Relaxed crystal structures

YInAl2 (P4/mmm), relaxed in r2SCAN:
{"group": "P4/mmm", "cell": {"a": 4.398, "c": 4.318}, "sites": [["Y", "1a", 0, 0, 0], ["In", "1c", 0.5, 0.5, 0], ["Al", "2e", 0, 0.5, 0.5]]}

YInGa2 (P4/mmm), relaxed in r2SCAN:
{"group": "P4/mmm", "cell": {"a": 4.463, "c": 4.223}, "sites": [["Y", "1a", 0, 0, 0], ["In", "1c", 0.5, 0.5, 0], ["Ga", "2e", 0, 0.5, 0.5]]}

LaIn2 (P6/mmm), relaxed in r2SCAN:
{"group": "P6/mmm", "cell": {"a": 4.993, "c": 3.933}, "sites": [["La", "1a", 0, 0, 0], ["In", "2d", "1/3", "2/3", 0.5]]}

ZrZnIn2 (P4/mmm), relaxed in PBEsol:
{"group": "P4/mmm", "cell": {"a": 4.287, "c": 4.242}, "sites": [["Zr", "1a", 0, 0, 0], ["Zn", "1c", 0.5, 0.5, 0], ["In", "2e", 0, 0.5, 0.5]]}

ZrZnIn2 (P4/mmm), relaxed in r2SCAN:
{"group": "P4/mmm", "cell": {"a": 4.317, "c": 4.293}, "sites": [["Zr", "1a", 0, 0, 0], ["Zn", "1c", 0.5, 0.5, 0], ["In", "2e", 0, 0.5, 0.5]]}

ZrCdIn2 (P4/mmm), relaxed in PBEsol:
{"group": "P4/mmm", "cell": {"a": 4.417, "c": 4.296}, "sites": [["Zr", "1a", 0, 0, 0], ["Cd", "1c", 0.5, 0.5, 0], ["In", "2e", 0, 0.5, 0.5]]}

ZrZnInAl (Pmmm), relaxed in r2SCAN:
{"group": "Pmmm", "cell": {"a": 4.26, "b": 4.17, "c": 4.134}, "sites": [["Zr", "1a", 0, 0, 0], ["In", "1f", 0.5, 0.5, 0], ["Zn", "1d", 0.5, 0, 0.5], ["Al", "1g", 0, 0.5, 0.5]]}

ZrZnInAl (P4/mmm), relaxed in r2SCAN:
{"group": "P4/mmm", "cell": {"a": 4.192, "c": 8.353}, "sites": [["Zr", "2g", 0, 0, 0.2636], ["Zn", "2h", 0.5, 0.5, 0.2762], ["In", "2f", 0, 0.5, 0], ["Al", "2e", 0, 0.5, 0.5]]}
